Relaxed structures from a DFT study of a vacancy of O next to a vacancy of O in HfZrO4 (Pc); polar orthorhombic phase, Hf and Zr in alternate (001) planes, on the O site with 2 Hf and 2 Zr at a mean 2.19 Å and the O site with 2 Hf and 2 Zr at a mean 2.19 Å

They can include metastable forms, forms that only their symmetry keeps from distorting, and reference structures, such as a clean host or a free molecule. Many lattices were held, and may come from another functional. Learned potentials proposed many of the starting structures, and made any amorphous part.

A supercell with the defect (24 Hf, 94 O and 24 Zr atoms, charge -1, net moment 1 μB), relaxed in HSE06:
142
Lattice="-5.2731 -10.1022 5.0861 -5.25 5.0511 -10.1482 5.2808 -5.0511 -10.1641" pbc="T T T"
Zr -0.137 -1.185 -17.787
O -1.395 -4.874 -16.481
O -1.394 0.178 -16.491
O -0.704 -2.206 -15.963
Hf -2.429 -6.241 -15.218
Hf 0.199 -3.884 -15.233
Hf -2.426 -1.184 -15.23
O -3.812 -5.236 -13.965
O -1.18 -4.887 -13.969
O -3.808 -0.191 -13.967
O -1.172 0.144 -13.975
O -4.552 -7.929 -13.406
O -1.916 -7.228 -13.405
O -4.549 -2.877 -13.425
O 0.713 -2.884 -13.422
O -1.914 -2.194 -13.429
Zr -2.8 -8.925 -12.735
Zr -5.408 -6.25 -12.679
Zr -0.136 -6.242 -12.678
Zr -2.777 -3.872 -12.681
Zr 2.496 -3.864 -12.7
Zr -0.137 -1.19 -12.691
Zr -2.782 1.182 -12.696
O -1.401 -9.909 -11.456
O -4.033 -10.282 -11.442
O -4.037 -5.235 -11.406
O 1.241 -5.228 -11.414
O -1.401 -4.869 -11.409
O 3.876 -4.866 -11.411
O -4.029 -0.189 -11.407
O -1.395 0.189 -11.409
O -3.337 -7.914 -10.871
O -5.977 -7.255 -10.886
O -0.698 -7.235 -10.855
O -3.346 -2.856 -10.872
O 1.927 -2.851 -10.88
O -5.97 -2.203 -10.865
O -0.711 -2.199 -10.878
O -3.358 2.208 -10.898
Hf -2.435 -11.27 -10.173
Hf 0.2 -8.925 -10.164
Hf 2.83 -6.225 -10.152
Hf 0.194 -3.873 -10.151
Hf -5.073 -8.918 -10.136
Hf -2.447 -6.233 -10.146
Hf -5.076 -3.884 -10.123
Hf -2.44 -1.176 -10.145
Hf -5.068 1.176 -10.14
O -3.819 -10.296 -8.903
O -1.191 -9.917 -8.918
O -3.816 -5.224 -8.893
O 1.441 -5.23 -8.893
O -1.184 -4.869 -8.887
O 4.061 -4.87 -8.896
O -3.815 -0.174 -8.889
O -6.45 0.2 -8.873
O -1.179 0.178 -8.888
O -6.464 -4.874 -8.829
O -1.932 -12.273 -8.358
O -7.155 -7.307 -8.419
O 0.711 -2.868 -8.358
O -1.912 -2.178 -8.351
O -4.555 -7.946 -8.333
O 0.707 -7.922 -8.346
O -1.925 -7.222 -8.341
O 3.335 -7.226 -8.349
O -4.534 -2.867 -8.348
O -7.168 -2.155 -8.327
O -4.553 2.174 -8.334
Zr -0.147 -11.288 -7.638
Zr -2.795 -8.911 -7.621
Zr 2.489 -8.92 -7.613
Zr -5.466 -6.21 -7.57
Zr -0.147 -6.238 -7.607
Zr -2.776 -3.867 -7.611
Zr 2.486 -3.868 -7.617
Zr -5.434 -1.2 -7.605
Zr -0.143 -1.182 -7.601
Zr -2.779 1.186 -7.595
Zr -8.061 -3.954 -7.488
O -4.037 -10.286 -6.332
O 1.235 -10.313 -6.338
O -1.404 -9.907 -6.341
O -4.042 -5.225 -6.334
O 1.227 -5.233 -6.336
O -1.407 -4.871 -6.329
O -4.042 -0.181 -6.322
O -1.403 0.18 -6.327
O -0.712 -12.285 -5.817
O -3.352 -7.906 -5.791
O 1.912 -7.916 -5.799
O -0.713 -7.25 -5.791
O -5.988 -7.229 -5.771
O -3.332 -2.844 -5.793
O 1.909 -2.848 -5.818
O -5.984 -2.2 -5.772
O -0.714 -2.199 -5.795
O -3.35 2.195 -5.778
O -8.584 -2.939 -5.707
Hf 0.158 -13.99 -5.122
Hf -2.44 -11.272 -5.078
Hf -5.075 -8.926 -5.064
Hf 0.186 -8.937 -5.079
Hf -7.705 -6.226 -5.109
Hf -2.444 -6.231 -5.068
Hf -5.047 -3.867 -5.076
Hf 0.189 -3.87 -5.062
Hf -2.433 -1.173 -5.052
O -9.125 -5.248 -3.891
O -6.475 -4.872 -3.887
O -3.825 -10.279 -3.807
O -1.193 -9.925 -3.809
O -3.822 -5.23 -3.81
O -1.191 -4.879 -3.807
O -3.826 -0.183 -3.803
O -1.19 0.197 -3.801
O -1.934 -12.279 -3.282
O -4.555 -7.921 -3.27
O -1.927 -7.234 -3.269
O 0.709 -2.88 -3.274
O -1.931 -2.169 -3.25
O -7.188 -7.231 -3.211
O -4.568 -2.881 -3.233
Zr -2.786 -8.916 -2.518
Zr -5.43 -6.228 -2.546
Zr -0.154 -6.244 -2.524
Zr -2.776 -3.865 -2.523
Zr -0.103 -1.137 -2.501
O -4.053 -5.23 -1.256
O -4.045 -10.279 -1.233
O -1.414 -9.92 -1.232
O -1.408 -4.867 -1.243
O -3.35 -7.904 -0.724
O -5.983 -7.239 -0.709
O -3.341 -2.854 -0.706
O -0.688 -2.162 -0.677
Hf -2.457 -11.286 0.026
Hf -5.076 -8.903 0.034
Hf -2.447 -6.25 0.047
O -3.848 -10.325 1.323
O -3.834 -5.205 1.264
O -4.558 -7.876 1.77
